Relaxed structures: β-In0.5Ga1.5O3/β-Al0.5Ga1.5O3 on β-Al0.25In0.25Ga1.5O3(001)

Each layer is strained to the substrate's lattice, and an alloy is one ordered cell. In a superlattice, the layers' middles were held while the interfaces relaxed.

Bulk beta-Al0.5Ga1.5O3, strained in its (001) plane (Al0.5Ga1.5O3), relaxed in r2SCAN:
{"group": "P2/m", "cell": {"a": 5.709, "b": 3.07, "c": 12.276, "beta": 102.37}, "sites": [["Al", "2m", 0.3449, 0, 0.6568], ["Ga", "2m", 0.299, 0, 0.0885], ["Ga", "2n", 0.1552, 0.5, 0.8383], ["Ga", "2n", 0.205, 0.5, 0.4144], ["O", "2m", 0.0531, 0, 0.1629], ["O", "2m", 0.2407, 0, 0.5012], ["O", "2m", 0.3928, 0, 0.8194], ["O", "2n", 0.1116, 0.5, 0.6709], ["O", "2n", 0.2633, 0.5, 0.0021], ["O", "2n", 0.4566, 0.5, 0.3428]]}

A superlattice of the two layers (5 Al, 30 Ga, 5 In and 60 O atoms), relaxed in r2SCAN:
100
Lattice="12.38 0 0 0 3.07 0 5.5265 0 28.4693" pbc="T T T"
O 1.828 0 0.556
O 8.025 1.535 0.675
Ga 10.981 0 1.126
Ga 4.84 1.535 1.204
O 5.864 0 1.418
O 11.968 1.535 1.433
Ga 1.541 1.535 1.704
Al 7.712 0 1.761
O 9.557 0 2.367
O 3.437 1.535 2.443
O 7.517 1.535 3.103
O 1.413 0 3.152
Al 3.254 0 3.8
Ga 9.429 1.535 3.781
O 5.125 0 4.071
O 11.361 1.535 4.094
Ga 12.355 0 4.365
Ga 6.127 1.535 4.372
O 9.1 0 4.923
O 2.985 1.535 4.9
O 12.821 0 6.136
O 6.555 1.535 6.159
Ga 9.566 0 6.694
Ga 3.413 1.535 6.687
O 4.415 0 6.97
O 10.564 1.535 6.974
Al 6.268 0 7.254
Ga 12.512 1.535 7.281
O 8.119 0 7.889
O 2.029 1.535 7.966
O 6.092 1.535 8.622
O 12.382 0 8.7
Al 1.852 0 9.334
Ga 7.989 1.535 9.307
O 3.706 0 9.619
O 9.937 1.535 9.614
Ga 10.928 0 9.89
Ga 4.72 1.535 9.919
O 7.659 0 10.448
O 13.971 1.535 10.429
O 11.351 0 11.663
O 5.157 1.535 11.717
Ga 8.11 0 12.229
Ga 14.453 1.535 12.192
O 9.085 1.535 12.487
O 3.042 0 12.574
Al 4.916 0 12.846
Ga 10.997 1.535 12.794
O 12.998 1.535 13.367
O 6.739 0 13.493
O 10.8 0 14.179
O 4.779 1.535 14.202
In 12.878 0 14.892
Ga 6.643 1.535 14.953
O 8.548 1.535 15.259
O 14.935 0 15.385
Ga 9.531 0 15.565
Ga 3.552 1.535 15.597
O 6.323 0 16.124
O 12.325 1.535 16.19
O 4.067 1.535 17.343
O 9.953 0 17.361
Ga 6.758 0 17.944
Ga 12.879 1.535 17.9
O 13.837 0 18.215
O 7.737 1.535 18.213
Ga 9.617 1.535 18.523
In 15.918 0 18.672
O 11.545 1.535 19.168
O 5.587 0 19.411
O 9.432 0 19.953
O 15.854 1.535 20.196
In 11.48 0 20.692
Ga 5.401 1.535 20.841
O 13.562 0 21.149
O 7.281 1.535 21.15
Ga 8.247 0 21.412
Ga 14.528 1.535 21.476
O 5.042 0 22
O 11.003 1.535 22.025
O 8.654 0 23.222
O 15.073 1.535 23.197
Ga 11.548 1.535 23.746
Ga 5.449 0 23.81
O 12.515 0 24.046
O 6.421 1.535 24.085
Ga 8.314 1.535 24.382
In 14.575 0 24.529
O 10.228 1.535 25.041
O 16.635 0 25.252
O 8.128 0 25.82
O 14.525 1.535 26.059
In 10.175 0 26.591
Ga 16.441 1.535 26.652
O 12.273 0 26.953
O 5.936 1.535 26.994
Ga 6.908 0 27.229
Ga 13.202 1.535 27.364
O 16.066 0 27.815
O 9.773 1.535 27.949
